Relaxed surfaces of SnMgO4H2 (C2/m)

Miller indices refer to the conventional cell with roughly a = 9.6 Å, b = 3.2 Å, c = 5.5 Å, beta = 101.0°. A slab's termination, or an adsorbate's site, needn't be the most stable one. Unless it was free, the lattice is the bulk crystal's, which may come from another functional.

A (100) slab (6 H, 3 Mg, 12 O and 3 Sn atoms), relaxed in r2SCAN+rVV10:
24
Lattice="3.1251 0 0 0 5.4599 0 0 0 27.7006" pbc="T T F"
H 0 3.636 7.182
O 0 3.615 8.142
O 1.563 0.903 8.198
Sn 0 0.034 9.186
Mg 1.563 2.714 9.223
O 1.563 4.555 10.19
O 0 1.849 10.26
H 0 1.762 11.26
H 1.563 4.417 11.804
O 0 1.601 12.842
O 1.563 4.339 12.805
Sn 1.563 0.704 13.85
Mg 0 3.434 13.85
O 1.563 2.529 14.896
O 0 5.267 14.859
H 1.563 2.451 15.897
H 0 5.105 16.441
O 0 5.019 17.44
O 1.563 2.312 17.51
Sn 0 1.374 18.515
Mg 1.563 4.154 18.478
O 1.563 0.505 19.503
O 0 3.253 19.559
H 0 3.231 20.518
